Relaxed crystal structures

Nb5V (C2/m), relaxed in r2SCAN:
{"group": "C2/m", "cell": {"a": 10.305, "b": 3.28, "c": 6.524, "beta": 108.15}, "sites": [["Nb", "2a", 0, 0, 0], ["Nb", "4i", 0.3334, 0, 0.6642], ["Nb", "4i", 0.337, 0, 0.171], ["V", "2c", 0, 0, 0.5]]}

CoIn4 (Im-3m), relaxed in r2SCAN:
{"group": "Im-3m", "cell": {"a": 6.122}, "sites": [["Co", "2a", 0, 0, 0], ["In", "8c", 0.25, 0.25, 0.25]]}

TiV3 (P4/nmm), relaxed in r2SCAN:
{"group": "P4/nmm", "origin": 2, "cell": {"a": 3.052, "c": 12.629}, "sites": [["Ti", "2c", 0.25, 0.25, 0.0715], ["V", "2c", 0.25, 0.25, 0.326], ["V", "2c", 0.25, 0.25, 0.5586], ["V", "2c", 0.25, 0.25, 0.7896]]}

TiV3 (Fm-3m), relaxed in r2SCAN:
{"group": "Fm-3m", "cell": {"a": 6.2}, "sites": [["Ti", "4a", 0, 0, 0], ["V", "4b", 0.5, 0.5, 0.5], ["V", "8c", 0.25, 0.25, 0.25]]}

Nb7V (I4/mmm), relaxed in r2SCAN:
{"group": "I4/mmm", "cell": {"a": 4.638, "c": 13.101}, "sites": [["Nb", "2a", 0, 0, 0], ["Nb", "4e", 0, 0, 0.2502], ["Nb", "8g", 0, 0.5, 0.1233], ["V", "2b", 0, 0, 0.5]]}
